Relaxed structures from a DFT study of Sc on Ru's site at the prismatic ⟨a⟩ edge dislocation in Ru (P63/mmc)

They can include metastable forms and reference structures, such as a clean host or a free molecule. Learned potentials proposed many of the starting structures, and made any amorphous part.

The defect in the dipole's cell (Ru647Sc), relaxed in PBEsol with the first 430 atoms held:
648
Lattice="36.5623 0 0 1.2785 27.9945 0 0 0 8.4954" pbc="T T T"
Ru 24.765 1.202 0.001
Ru 27.54 1.221 0.001
Ru 21.99 1.262 0.001
Ru 30.333 1.317 0.001
Ru 19.19 1.385 0.001
Ru 33.139 1.44 0.001
Ru 16.396 1.511 0.001
Ru 13.59 1.647 0.001
Ru 35.95 1.571 0.001
Ru 10.767 1.772 0.001
Ru 26.142 3.534 0.001
Ru 20.654 3.629 0.001
Ru 23.401 3.554 0.001
Ru 28.887 3.576 0.001
Ru 17.89 3.741 0.001
Ru 31.65 3.666 0.001
Ru 34.426 3.784 0.001
Ru 0.657 3.914 0.001
Ru 15.121 3.865 0.001
Ru 12.313 3.998 0.001
Ru 3.474 4.056 0.001
Ru 9.509 4.143 0.001
Ru 6.395 4.243 0.001
Ru 22.066 5.915 0.001
Ru 24.777 5.869 0.001
Ru 27.488 5.876 0.001
Ru 30.207 5.932 0.001
Ru 19.352 6 0.001
Ru 32.933 6.026 0.001
Ru 16.627 6.112 0.001
Ru 35.669 6.143 0.001
Ru 13.882 6.231 0.001
Ru 1.887 6.271 0.001
Ru 4.671 6.44 0
Ru 8.126 6.424 0.002
Ru 11.076 6.373 0.001
Ru 23.445 8.224 0.001
Ru 26.122 8.202 0.002
Ru 28.802 8.229 0.001
Ru 20.774 8.295 0.001
Ru 31.477 8.304 0.001
Ru 18.115 8.397 0.001
Ru 34.137 8.417 0.001
Ru 15.479 8.521 0.001
Ru 36.764 8.554 0.001
Ru 2.775 8.739 0.001
Ru 12.884 8.674 0.001
Ru 5.314 8.927 0
Ru 10.343 8.872 0.001
Ru 7.816 8.973 0
Ru 24.787 10.545 0.002
Ru 27.44 10.544 0.001
Ru 22.142 10.601 0.001
Ru 30.089 10.6 0.002
Ru 19.509 10.702 0.001
Ru 32.725 10.705 0.001
Ru 16.89 10.828 0.001
Ru 35.343 10.842 0.001
Ru 1.378 11.002 0.001
Ru 14.286 10.968 0.001
Ru 11.699 11.111 0
Ru 23.478 12.915 0.002
Ru 26.106 12.871 0.002
Ru 28.738 12.902 0.002
Ru 20.863 13.015 0.002
Ru 31.356 13.002 0.001
Ru 18.256 13.143 0.001
Ru 33.964 13.14 0.001
Ru 15.657 13.281 0.001
Ru 24.801 15.219 0.002
Ru 27.408 15.195 0.002
Ru 22.201 15.318 0.001
Ru 30.01 15.296 0.002
Ru 32.605 15.429 0.001
Ru 19.609 15.453 0.001
Ru 17.01 15.596 0.001
Ru 26.113 17.502 0.002
Ru 23.556 17.621 0.002
Ru 28.656 17.57 0.002
Ru 31.23 17.734 0.002
Ru 20.979 17.776 0.001
Ru 18.384 17.911 0.001
Ru 24.909 19.923 0.001
Ru 22.401 20.035 0.002
Ru 27.337 19.977 0.003
Ru 29.827 19.96 0.001
Ru 19.825 20.2 0.001
Ru 32.367 20.16 0.001
Ru 17.189 20.329 0.001
Ru 24.338 22.386 0.001
Ru 27.632 22.355 0.001
Ru 30.596 22.431 0.001
Ru 21.509 22.469 0.001
Ru 18.721 22.591 0.001
Ru 26.011 24.479 0.002
Ru 28.972 24.601 0.001
Ru 23.066 24.681 0.001
Ru 20.261 24.809 0.001
Ru 31.834 24.757 0.001
Ru 17.467 24.945 0.001
Ru 24.633 26.893 0.001
Ru 27.444 26.863 0.001
Ru 21.782 27.03 0.001
Ru 30.282 26.962 0.001
Ru 33.114 27.098 0.001
Ru 18.981 27.157 0.001
Ru 16.175 27.292 0.001
Ru 26.152 0.435 2.125
Ru 23.372 0.461 2.125
Ru 28.958 0.516 2.125
Ru 20.559 0.578 2.125
Ru 31.766 0.639 2.125
Ru 17.763 0.703 2.125
Ru 14.957 0.839 2.125
Ru 34.579 0.771 2.125
Ru 12.157 0.965 2.125
Ru 22.014 2.82 2.125
Ru 24.768 2.768 2.125
Ru 27.522 2.782 2.125
Ru 19.245 2.928 2.125
Ru 30.288 2.863 2.125
Ru 16.472 3.05 2.125
Ru 33.07 2.978 2.125
Ru 35.86 3.106 2.125
Ru 2.108 3.243 2.125
Ru 13.678 3.187 2.125
Ru 10.872 3.315 2.124
Ru 4.968 3.399 2.125
Ru 7.934 3.515 2.124
Ru 23.413 5.112 2.125
Ru 26.134 5.093 2.125
Ru 28.861 5.13 2.125
Ru 20.689 5.183 2.125
Ru 31.595 5.213 2.125
Ru 17.957 5.288 2.125
Ru 34.339 5.323 2.125
Ru 0.541 5.446 2.125
Ru 15.217 5.404 2.125
Ru 12.43 5.527 2.125
Ru 3.346 5.568 2.125
Ru 6.318 5.638 2.125
Ru 9.603 5.611 2.124
Ru 24.779 7.427 2.125
Ru 27.469 7.432 2.125
Ru 22.092 7.472 2.125
Ru 30.161 7.484 2.125
Ru 19.414 7.556 2.125
Ru 32.845 7.577 2.125
Ru 16.748 7.666 2.125
Ru 35.508 7.695 2.125
Ru 1.57 7.84 2.125
Ru 14.112 7.795 2.125
Ru 4.108 8.04 2.125
Ru 6.596 8.019 2.122
Ru 11.534 7.96 2.124
Ru 9.025 8.075 2.125
Ru 23.453 9.779 2.125
Ru 26.115 9.755 2.125
Ru 28.778 9.782 2.125
Ru 20.803 9.855 2.125
Ru 31.433 9.858 2.125
Ru 18.169 9.961 2.125
Ru 34.069 9.974 2.125
Ru 15.552 10.085 2.125
Ru 36.681 10.11 2.125
Ru 12.957 10.219 2.124
Ru 2.706 10.267 2.124
Ru 10.38 10.374 2.124
Ru 24.786 12.099 2.125
Ru 27.429 12.095 2.126
Ru 22.152 12.162 2.125
Ru 30.068 12.155 2.125
Ru 19.533 12.269 2.125
Ru 32.691 12.267 2.125
Ru 16.926 12.399 2.125
Ru 35.298 12.409 2.125
Ru 14.328 12.541 2.125
Ru 26.103 14.41 2.126
Ru 28.726 14.444 2.126
Ru 23.483 14.462 2.125
Ru 20.877 14.573 2.125
Ru 31.336 14.554 2.125
Ru 18.28 14.714 2.125
Ru 33.936 14.703 2.125
Ru 15.679 14.852 2.125
Ru 27.396 16.73 2.126
Ru 24.816 16.764 2.125
Ru 29.973 16.85 2.126
Ru 22.238 16.884 2.125
Ru 19.65 17.027 2.125
Ru 32.559 16.998 2.125
Ru 17.046 17.167 2.125
Ru 26.119 19.024 2.126
Ru 23.592 19.123 2.125
Ru 28.622 19.073 2.126
Ru 21.052 19.321 2.125
Ru 31.161 19.262 2.125
Ru 18.457 19.474 2.125
Ru 22.864 21.622 2.125
Ru 25.816 21.575 2.124
Ru 29.276 21.558 2.126
Ru 32.054 21.729 2.125
Ru 20.056 21.765 2.125
Ru 17.312 21.883 2.125
Ru 27.551 23.753 2.124
Ru 24.431 23.853 2.125
Ru 30.466 23.945 2.125
Ru 21.627 23.997 2.125
Ru 18.818 24.131 2.125
Ru 26.044 26.086 2.125
Ru 23.173 26.223 2.125
Ru 28.871 26.155 2.125
Ru 20.35 26.348 2.125
Ru 31.738 26.294 2.125
Ru 17.544 26.485 2.125
Ru 24.765 1.202 4.249
Ru 27.54 1.221 4.249
Ru 21.99 1.262 4.249
Ru 30.333 1.317 4.249
Ru 19.19 1.385 4.249
Ru 33.139 1.44 4.249
Ru 16.396 1.511 4.249
Ru 13.59 1.647 4.249
Ru 35.95 1.571 4.249
Ru 10.767 1.772 4.249
Ru 26.142 3.534 4.249
Ru 20.654 3.629 4.249
Ru 23.401 3.554 4.249
Ru 28.887 3.576 4.249
Ru 17.89 3.741 4.249
Ru 31.65 3.666 4.249
Ru 34.426 3.784 4.249
Ru 0.657 3.914 4.249
Ru 15.121 3.864 4.249
Ru 12.313 3.998 4.249
Ru 3.474 4.056 4.248
Ru 9.509 4.143 4.249
Ru 6.395 4.243 4.249
Ru 22.066 5.915 4.249
Ru 24.777 5.869 4.249
Ru 27.488 5.876 4.249
Ru 30.207 5.932 4.249
Ru 19.352 6 4.249
Ru 32.933 6.026 4.249
Ru 16.627 6.112 4.249
Ru 35.669 6.143 4.249
Ru 13.882 6.231 4.248
Ru 1.887 6.271 4.248
Ru 4.671 6.439 4.248
Ru 8.126 6.424 4.25
Ru 11.076 6.373 4.249
Ru 23.445 8.224 4.249
Ru 26.122 8.202 4.249
Ru 28.802 8.229 4.249
Ru 20.774 8.295 4.249
Ru 31.477 8.304 4.249
Ru 18.115 8.397 4.249
Ru 34.137 8.417 4.249
Ru 15.479 8.521 4.249
Ru 36.764 8.554 4.249
Ru 2.775 8.739 4.248
Ru 12.884 8.674 4.248
Ru 5.314 8.927 4.248
Ru 10.343 8.872 4.249
Ru 7.816 8.973 4.247
Ru 24.787 10.545 4.249
Ru 27.44 10.544 4.249
Ru 22.142 10.601 4.249
Ru 30.089 10.6 4.249
Ru 19.509 10.702 4.249
Ru 32.725 10.705 4.249
Ru 16.89 10.828 4.249
Ru 35.343 10.842 4.249
Ru 1.378 11.002 4.248
Ru 14.286 10.968 4.249
Ru 11.699 11.111 4.248
Ru 23.478 12.915 4.249
Ru 26.106 12.871 4.249
Ru 28.738 12.902 4.249
Ru 20.863 13.015 4.249
Ru 31.356 13.002 4.249
Ru 18.256 13.143 4.249
Ru 33.964 13.14 4.249
Ru 15.657 13.281 4.249
Ru 24.801 15.219 4.25
Ru 27.408 15.195 4.249
Ru 22.201 15.318 4.249
Ru 30.01 15.296 4.249
Ru 32.605 15.429 4.249
Ru 19.609 15.453 4.249
Ru 17.01 15.596 4.249
Ru 26.113 17.502 4.25
Ru 23.556 17.621 4.249
Ru 28.656 17.57 4.25
Ru 31.23 17.734 4.249
Ru 20.979 17.776 4.249
Ru 18.384 17.911 4.249
Ru 24.909 19.923 4.249
Ru 22.401 20.035 4.249
Ru 29.827 19.96 4.249
Ru 19.825 20.2 4.249
Ru 32.367 20.16 4.249
Ru 17.189 20.329 4.249
Ru 24.338 22.386 4.249
Ru 27.632 22.355 4.248
Ru 30.596 22.431 4.249
Ru 21.509 22.469 4.249
Ru 18.721 22.591 4.249
Ru 26.011 24.479 4.25
Ru 28.972 24.601 4.249
Ru 23.066 24.681 4.249
Ru 20.261 24.809 4.249
Ru 31.834 24.757 4.249
Ru 17.467 24.945 4.249
Ru 24.633 26.893 4.249
Ru 27.444 26.863 4.249
Ru 21.782 27.03 4.249
Ru 30.282 26.962 4.249
Ru 33.114 27.098 4.249
Ru 18.981 27.157 4.249
Ru 16.175 27.292 4.249
Ru 27.337 19.977 4.251
Ru 26.152 0.435 6.373
Ru 23.372 0.461 6.373
Ru 28.958 0.516 6.373
Ru 20.559 0.578 6.373
Ru 31.766 0.639 6.373
Ru 17.763 0.703 6.373
Ru 14.957 0.839 6.372
Ru 34.579 0.771 6.373
Ru 12.157 0.965 6.373
Ru 22.014 2.82 6.373
Ru 24.768 2.768 6.373
Ru 27.522 2.782 6.373
Ru 19.245 2.928 6.373
Ru 30.288 2.863 6.373
Ru 16.472 3.05 6.373
Ru 33.07 2.978 6.373
Ru 35.86 3.106 6.372
Ru 2.108 3.243 6.372
Ru 13.678 3.187 6.373
Ru 10.872 3.315 6.372
Ru 4.968 3.399 6.372
Ru 7.934 3.515 6.372
Ru 23.413 5.112 6.373
Ru 26.134 5.093 6.373
Ru 28.861 5.13 6.373
Ru 20.689 5.183 6.373
Ru 31.595 5.213 6.373
Ru 17.957 5.288 6.373
Ru 34.339 5.323 6.372
Ru 0.541 5.446 6.372
Ru 15.217 5.404 6.373
Ru 12.43 5.527 6.373
Ru 3.346 5.568 6.373
Ru 6.318 5.638 6.373
Ru 9.602 5.611 6.372
Ru 24.779 7.427 6.373
Ru 27.469 7.432 6.373
Ru 22.092 7.472 6.373
Ru 30.161 7.484 6.373
Ru 19.414 7.556 6.373
Ru 32.845 7.577 6.372
Ru 16.748 7.666 6.373
Ru 35.508 7.695 6.373
Ru 1.57 7.84 6.373
Ru 14.112 7.795 6.372
Ru 4.108 8.04 6.372
Ru 6.596 8.019 6.37
Ru 11.534 7.96 6.372
Ru 9.025 8.075 6.372
Ru 23.453 9.779 6.373
Ru 26.115 9.755 6.373
Ru 28.778 9.782 6.373
Ru 20.803 9.855 6.373
Ru 31.433 9.858 6.373
Ru 18.169 9.961 6.373
Ru 34.069 9.974 6.373
Ru 15.552 10.085 6.372
Ru 36.681 10.11 6.372
Ru 12.957 10.219 6.372
Ru 2.706 10.267 6.372
Ru 10.38 10.374 6.372
Ru 24.786 12.099 6.373
Ru 27.429 12.095 6.373
Ru 22.152 12.162 6.373
Ru 30.068 12.155 6.373
Ru 19.533 12.269 6.373
Ru 32.691 12.267 6.373
Ru 16.926 12.399 6.372
Ru 35.298 12.409 6.372
Ru 14.328 12.541 6.372
Ru 26.103 14.41 6.373
Ru 28.726 14.444 6.373
Ru 23.483 14.462 6.373
Ru 20.877 14.573 6.373
Ru 31.336 14.554 6.373
Ru 18.28 14.714 6.372
Ru 33.936 14.703 6.373
Ru 15.679 14.852 6.372
Ru 27.396 16.73 6.373
Ru 24.816 16.764 6.373
Ru 29.973 16.85 6.373
Ru 22.238 16.884 6.373
Ru 19.65 17.027 6.373
Ru 32.559 16.998 6.373
Ru 17.046 17.167 6.372
Ru 26.119 19.024 6.374
Ru 23.592 19.123 6.373
Ru 28.622 19.073 6.373
Ru 21.052 19.321 6.373
Ru 31.161 19.262 6.373
Ru 18.457 19.474 6.373
Ru 22.864 21.622 6.372
Ru 25.816 21.575 6.371
Ru 29.276 21.558 6.373
Ru 32.054 21.729 6.372
Ru 20.056 21.765 6.373
Ru 17.312 21.883 6.372
Ru 27.551 23.753 6.372
Ru 24.431 23.853 6.372
Ru 30.466 23.945 6.373
Ru 21.627 23.997 6.372
Ru 18.818 24.131 6.372
Ru 26.044 26.086 6.373
Ru 23.173 26.223 6.373
Ru 28.871 26.155 6.373
Ru 20.35 26.348 6.372
Ru 31.738 26.294 6.373
Ru 17.544 26.485 6.372
Ru 2.201 1.707 0.001
Ru 5.069 1.846 0.001
Ru 7.899 1.911 0.001
Ru 3.964 11.149 0
Ru 9.12 11.231 0
Ru 6.54 11.266 0
Ru 36.562 13.295 0.001
Ru 2.599 13.443 0.001
Ru 13.06 13.42 0.001
Ru 10.455 13.531 0.001
Ru 5.21 13.55 0
Ru 7.834 13.584 0
Ru 35.199 15.589 0.001
Ru 1.244 15.729 0.001
Ru 14.405 15.724 0.001
Ru 3.865 15.835 0.001
Ru 11.786 15.831 0.001
Ru 6.508 15.901 0.001
Ru 9.154 15.889 0.001
Ru 33.815 17.889 0.001
Ru 15.77 18.034 0.001
Ru 36.428 18.024 0.001
Ru 2.499 18.137 0.001
Ru 13.136 18.14 0.001
Ru 5.159 18.192 0
Ru 7.822 18.218 0.001
Ru 10.489 18.213 0.001
Ru 34.988 20.304 0.001
Ru 1.083 20.423 0.001
Ru 14.527 20.439 0.001
Ru 3.756 20.525 0
Ru 11.854 20.524 0.001
Ru 6.468 20.566 0
Ru 9.179 20.582 0
Ru 33.398 22.553 0.001
Ru 15.982 22.707 0.001
Ru 36.157 22.678 0.001
Ru 2.343 22.786 0.001
Ru 13.254 22.814 0.001
Ru 5.051 22.879 0
Ru 7.83 22.916 0
Ru 10.526 22.884 0.001
Ru 34.64 24.895 0.001
Ru 37.428 25.023 0.001
Ru 3.643 25.143 0.001
Ru 14.696 25.068 0.001
Ru 6.417 25.221 0.001
Ru 9.178 25.237 0.001
Ru 11.928 25.177 0.001
Ru 35.923 27.229 0.001
Ru 2.17 27.364 0.001
Ru 13.381 27.418 0.001
Ru 4.981 27.485 0.001
Ru 10.571 27.537 0.001
Ru 7.787 27.564 0.001
Ru 0.825 0.903 2.125
Ru 3.659 1.04 2.123
Ru 6.497 1.138 2.124
Ru 9.309 1.103 2.125
Ru 5.28 10.428 2.123
Ru 7.823 10.494 2.124
Ru 1.331 12.57 2.125
Ru 3.926 12.704 2.124
Ru 11.735 12.677 2.125
Ru 6.529 12.8 2.124
Ru 9.136 12.776 2.124
Ru 36.532 14.857 2.124
Ru 2.576 14.991 2.125
Ru 13.075 14.978 2.124
Ru 5.197 15.092 2.123
Ru 7.831 15.122 2.123
Ru 10.462 15.074 2.125
Ru 35.153 17.155 2.124
Ru 1.207 17.291 2.125
Ru 14.43 17.291 2.124
Ru 3.842 17.39 2.12
Ru 9.155 17.443 2.12
Ru 11.799 17.391 2.125
Ru 6.497 17.462 2.128
Ru 33.733 19.445 2.125
Ru 15.823 19.598 2.125
Ru 36.356 19.581 2.125
Ru 2.45 19.692 2.12
Ru 13.17 19.698 2.125
Ru 5.114 19.754 2.076
Ru 7.838 19.78 2.076
Ru 10.503 19.77 2.12
Ru 34.832 21.855 2.124
Ru 1.001 21.974 2.124
Ru 14.587 21.994 2.124
Ru 3.739 22.061 2.128
Ru 9.153 22.121 2.128
Ru 11.876 22.082 2.124
Ru 6.45 22.153 2.072
Ru 33.283 24.086 2.125
Ru 36.072 24.216 2.125
Ru 2.286 24.335 2.124
Ru 16.05 24.254 2.125
Ru 5.045 24.432 2.119
Ru 10.541 24.445 2.124
Ru 13.287 24.367 2.125
Ru 7.803 24.474 2.119
Ru 34.551 26.429 2.125
Ru 14.75 26.611 2.124
Ru 37.363 26.559 2.125
Ru 3.602 26.689 2.125
Ru 11.95 26.734 2.124
Ru 6.399 26.782 2.125
Ru 9.177 26.802 2.125
Ru 2.203 1.706 4.248
Ru 5.069 1.846 4.248
Ru 7.897 1.91 4.248
Ru 3.964 11.15 4.248
Ru 9.12 11.232 4.248
Ru 6.541 11.267 4.248
Ru 36.562 13.297 4.249
Ru 2.6 13.444 4.248
Ru 13.06 13.422 4.248
Ru 5.209 13.548 4.248
Ru 10.453 13.533 4.248
Ru 7.835 13.581 4.248
Ru 35.199 15.589 4.249
Ru 1.241 15.726 4.248
Ru 14.405 15.725 4.248
Ru 3.866 15.844 4.249
Ru 11.789 15.827 4.248
Ru 6.508 15.899 4.248
Ru 9.154 15.898 4.248
Ru 33.817 17.888 4.249
Ru 15.768 18.033 4.249
Ru 36.424 18.021 4.248
Ru 2.501 18.14 4.248
Ru 13.14 18.137 4.248
Ru 5.142 18.173 4.248
Ru 7.84 18.2 4.248
Ru 10.487 18.216 4.248
Ru 34.991 20.304 4.249
Ru 1.091 20.419 4.248
Ru 14.525 20.439 4.248
Ru 3.73 20.516 4.248
Ru 11.847 20.52 4.249
Sc 6.47 20.58 4.248
Ru 9.206 20.573 4.248
Ru 33.401 22.553 4.249
Ru 15.981 22.707 4.249
Ru 36.154 22.678 4.249
Ru 2.343 22.788 4.248
Ru 13.257 22.813 4.248
Ru 5.042 22.907 4.248
Ru 7.839 22.946 4.248
Ru 10.526 22.885 4.248
Ru 34.642 24.895 4.249
Ru 37.424 25.024 4.249
Ru 3.653 25.141 4.248
Ru 14.694 25.068 4.249
Ru 6.416 25.216 4.248
Ru 9.168 25.234 4.248
Ru 11.931 25.179 4.248
Ru 35.924 27.229 4.249
Ru 2.173 27.361 4.249
Ru 13.38 27.418 4.249
Ru 4.979 27.49 4.248
Ru 10.569 27.535 4.248
Ru 7.789 27.569 4.248
Ru 0.825 0.903 6.372
Ru 3.659 1.04 6.373
Ru 6.497 1.138 6.373
Ru 9.309 1.103 6.372
Ru 5.28 10.429 6.372
Ru 7.823 10.494 6.372
Ru 1.331 12.569 6.372
Ru 3.926 12.703 6.372
Ru 11.735 12.677 6.372
Ru 6.529 12.8 6.372
Ru 9.136 12.776 6.372
Ru 36.532 14.857 6.373
Ru 2.576 14.991 6.372
Ru 13.075 14.978 6.373
Ru 5.197 15.092 6.373
Ru 7.831 15.122 6.373
Ru 10.461 15.074 6.372
Ru 35.153 17.155 6.373
Ru 1.208 17.291 6.372
Ru 14.43 17.291 6.373
Ru 3.842 17.39 6.376
Ru 9.155 17.443 6.376
Ru 11.799 17.391 6.372
Ru 6.497 17.462 6.368
Ru 33.733 19.445 6.372
Ru 15.823 19.598 6.372
Ru 36.356 19.581 6.372
Ru 2.45 19.692 6.376
Ru 13.17 19.698 6.372
Ru 5.114 19.753 6.42
Ru 7.838 19.78 6.421
Ru 10.503 19.77 6.377
Ru 34.832 21.855 6.373
Ru 1.002 21.974 6.373
Ru 14.587 21.994 6.373
Ru 3.739 22.06 6.369
Ru 9.153 22.122 6.369
Ru 11.877 22.082 6.372
Ru 6.45 22.153 6.423
Ru 33.283 24.086 6.373
Ru 36.072 24.216 6.373
Ru 2.286 24.335 6.373
Ru 16.05 24.254 6.373
Ru 5.045 24.432 6.377
Ru 10.541 24.445 6.373
Ru 13.287 24.367 6.372
Ru 7.803 24.474 6.377
Ru 34.552 26.429 6.373
Ru 14.75 26.611 6.373
Ru 37.363 26.559 6.373
Ru 3.602 26.689 6.372
Ru 11.95 26.734 6.373
Ru 6.399 26.782 6.371
Ru 9.177 26.802 6.372

The defect in the perfect supercell (Ru255Sc), relaxed in PBEsol with the first 38 atoms held:
256
Lattice="21.528 0 0 10.764 18.6438 0 0 0 8.4954" pbc="T T T"
Ru 10.762 1.553 0
Ru 10.762 6.214 0
Ru 9.417 8.544 0
Ru 12.108 8.544 0
Ru 16.144 10.874 0
Ru 26.908 10.874 0
Ru 20.181 13.205 0
Ru 22.872 13.205 0
Ru 21.526 15.535 0
Ru 10.766 3.108 2.124
Ru 10.766 7.769 2.124
Ru 6.729 10.1 2.124
Ru 14.802 10.1 2.124
Ru 18.839 12.43 2.124
Ru 21.53 12.43 2.124
Ru 24.221 12.43 2.124
Ru 20.184 14.761 2.124
Ru 22.875 14.761 2.124
Ru 21.53 17.091 2.124
Ru 10.762 1.553 4.248
Ru 10.762 6.214 4.248
Ru 9.417 8.544 4.248
Ru 12.108 8.544 4.248
Ru 16.144 10.874 4.248
Ru 26.908 10.874 4.248
Ru 20.181 13.205 4.248
Ru 22.872 13.205 4.248
Ru 21.526 15.535 4.248
Ru 10.766 3.108 6.372
Ru 10.766 7.769 6.372
Ru 6.729 10.1 6.372
Ru 14.802 10.1 6.372
Ru 18.839 12.43 6.372
Ru 21.53 12.43 6.372
Ru 24.221 12.43 6.372
Ru 20.184 14.761 6.372
Ru 22.875 14.761 6.372
Ru 21.53 17.091 6.372
Ru 5.381 1.549 0
Ru 16.143 1.549 0.001
Ru 2.738 1.557 0
Ru 8.074 1.553 0
Ru 13.45 1.553 0
Ru 18.785 1.556 -0.001
Sc 21.525 1.552 -0.001
Ru 4.037 3.884 0
Ru 6.732 3.885 0
Ru 9.416 3.883 0
Ru 12.108 3.883 0
Ru 14.793 3.884 0
Ru 17.487 3.883 0.001
Ru 20.152 3.923 0
Ru 22.9 3.923 0.001
Ru 5.385 6.218 0
Ru 8.072 6.214 0
Ru 13.452 6.214 0
Ru 16.14 6.217 0
Ru 18.837 6.217 0
Ru 21.527 6.216 0
Ru 24.214 6.216 0
Ru 6.726 8.544 0
Ru 14.799 8.544 0
Ru 17.488 8.546 0
Ru 25.564 8.546 0
Ru 20.18 8.551 0
Ru 22.873 8.551 0
Ru 8.071 10.875 0
Ru 10.762 10.874 0
Ru 13.453 10.875 0
Ru 18.836 10.874 0
Ru 21.526 10.876 0
Ru 24.216 10.874 0
Ru 9.415 13.199 0
Ru 12.109 13.2 0
Ru 14.8 13.203 0
Ru 17.49 13.206 0
Ru 25.562 13.205 0
Ru 28.252 13.202 0
Ru 10.761 15.533 0
Ru 13.457 15.535 0
Ru 16.15 15.531 0
Ru 18.837 15.535 0
Ru 24.215 15.534 0
Ru 26.902 15.53 0
Ru 29.595 15.537 0.001
Ru 12.128 17.821 0
Ru 30.922 17.82 -0.001
Ru 14.801 17.865 0
Ru 17.496 17.863 0
Ru 20.18 17.865 0
Ru 22.872 17.865 0
Ru 25.555 17.863 0
Ru 28.249 17.863 0
Ru 4.05 0.776 2.129
Ru 6.737 0.778 2.124
Ru 9.421 0.778 2.124
Ru 12.111 0.778 2.124
Ru 14.794 0.777 2.124
Ru 17.483 0.777 2.129
Ru 2.687 3.105 2.12
Ru 5.388 3.11 2.125
Ru 8.076 3.109 2.124
Ru 13.456 3.108 2.125
Ru 16.144 3.11 2.125
Ru 18.847 3.103 2.121
Ru 4.042 5.441 2.125
Ru 6.731 5.44 2.124
Ru 9.421 5.439 2.124
Ru 12.111 5.439 2.124
Ru 14.801 5.439 2.124
Ru 17.491 5.441 2.124
Ru 20.18 5.448 2.129
Ru 22.88 5.449 2.129
Ru 5.385 7.77 2.124
Ru 8.076 7.77 2.124
Ru 13.456 7.769 2.124
Ru 16.148 7.77 2.124
Ru 18.836 7.776 2.124
Ru 21.53 7.774 2.123
Ru 24.224 7.776 2.124
Ru 9.421 10.099 2.124
Ru 12.111 10.099 2.124
Ru 17.492 10.099 2.124
Ru 20.184 10.102 2.125
Ru 22.875 10.102 2.125
Ru 25.567 10.1 2.124
Ru 8.075 12.43 2.125
Ru 10.766 12.428 2.124
Ru 13.457 12.43 2.124
Ru 16.147 12.43 2.124
Ru 26.912 12.43 2.124
Ru 9.42 14.757 2.126
Ru 12.112 14.758 2.124
Ru 14.806 14.755 2.124
Ru 17.496 14.759 2.125
Ru 25.564 14.759 2.125
Ru 28.253 14.754 2.124
Ru 10.766 17.101 2.121
Ru 13.463 17.083 2.129
Ru 16.153 17.089 2.123
Ru 18.841 17.09 2.125
Ru 24.218 17.09 2.125
Ru 26.908 17.089 2.124
Ru 29.597 17.083 2.129
Ru 1.373 0.765 2.172
Ru 20.16 0.763 2.172
Ru 21.532 3.136 2.172
Ru 2.711 1.566 4.248
Ru 5.389 1.554 4.248
Ru 8.076 1.553 4.248
Ru 13.448 1.552 4.248
Ru 16.135 1.554 4.248
Ru 18.814 1.563 4.247
Ru 21.526 1.553 4.248
Ru 4.036 3.884 4.248
Ru 6.729 3.885 4.248
Ru 9.418 3.884 4.248
Ru 12.107 3.883 4.248
Ru 14.795 3.885 4.248
Ru 17.488 3.884 4.248
Ru 20.16 3.895 4.248
Ru 22.894 3.895 4.248
Ru 5.383 6.215 4.248
Ru 8.073 6.214 4.248
Ru 13.452 6.214 4.248
Ru 16.142 6.215 4.248
Ru 18.83 6.22 4.248
Ru 21.526 6.22 4.248
Ru 24.223 6.22 4.248
Ru 6.727 8.545 4.248
Ru 14.798 8.545 4.248
Ru 17.488 8.548 4.248
Ru 20.181 8.546 4.248
Ru 22.872 8.547 4.248
Ru 25.565 8.548 4.248
Ru 8.071 10.873 4.248
Ru 10.762 10.873 4.248
Ru 13.453 10.873 4.248
Ru 18.835 10.876 4.248
Ru 21.526 10.876 4.248
Ru 24.218 10.875 4.248
Ru 9.416 13.201 4.248
Ru 12.108 13.202 4.248
Ru 14.801 13.201 4.248
Ru 17.491 13.204 4.248
Ru 25.562 13.203 4.248
Ru 28.251 13.2 4.248
Ru 10.762 15.534 4.248
Ru 13.456 15.528 4.248
Ru 16.146 15.534 4.248
Ru 18.837 15.535 4.248
Ru 24.216 15.535 4.248
Ru 26.905 15.534 4.248
Ru 29.596 15.527 4.248
Ru 12.108 17.842 4.248
Ru 30.944 17.842 4.247
Ru 14.804 17.863 4.248
Ru 17.492 17.864 4.248
Ru 20.182 17.866 4.248
Ru 22.87 17.866 4.248
Ru 25.56 17.864 4.248
Ru 28.247 17.862 4.248
Ru 1.373 0.764 6.323
Ru 20.159 0.763 6.325
Ru 21.53 3.137 6.323
Ru 4.05 0.777 6.366
Ru 6.737 0.778 6.372
Ru 9.421 0.778 6.372
Ru 12.111 0.778 6.372
Ru 14.795 0.777 6.372
Ru 17.483 0.777 6.367
Ru 2.686 3.104 6.376
Ru 5.388 3.11 6.371
Ru 8.076 3.109 6.372
Ru 13.456 3.108 6.371
Ru 16.145 3.109 6.371
Ru 18.847 3.103 6.375
Ru 4.042 5.442 6.371
Ru 6.731 5.44 6.372
Ru 9.421 5.439 6.372
Ru 12.111 5.439 6.372
Ru 14.801 5.439 6.372
Ru 17.491 5.441 6.371
Ru 20.181 5.448 6.367
Ru 22.88 5.449 6.366
Ru 5.385 7.77 6.372
Ru 8.076 7.77 6.372
Ru 13.456 7.769 6.372
Ru 16.148 7.77 6.372
Ru 18.836 7.776 6.372
Ru 21.53 7.774 6.373
Ru 24.224 7.776 6.372
Ru 9.421 10.099 6.372
Ru 12.111 10.099 6.372
Ru 17.493 10.099 6.372
Ru 20.184 10.103 6.371
Ru 22.875 10.103 6.371
Ru 25.567 10.1 6.372
Ru 8.074 12.43 6.371
Ru 10.766 12.429 6.372
Ru 13.457 12.43 6.372
Ru 16.147 12.43 6.372
Ru 26.912 12.43 6.372
Ru 9.42 14.758 6.371
Ru 12.112 14.757 6.371
Ru 14.807 14.755 6.372
Ru 17.496 14.759 6.371
Ru 25.564 14.759 6.371
Ru 28.253 14.754 6.372
Ru 10.765 17.101 6.375
Ru 13.463 17.083 6.367
Ru 16.152 17.089 6.373
Ru 18.842 17.09 6.371
Ru 24.218 17.09 6.371
Ru 26.907 17.088 6.372
Ru 29.597 17.083 6.367
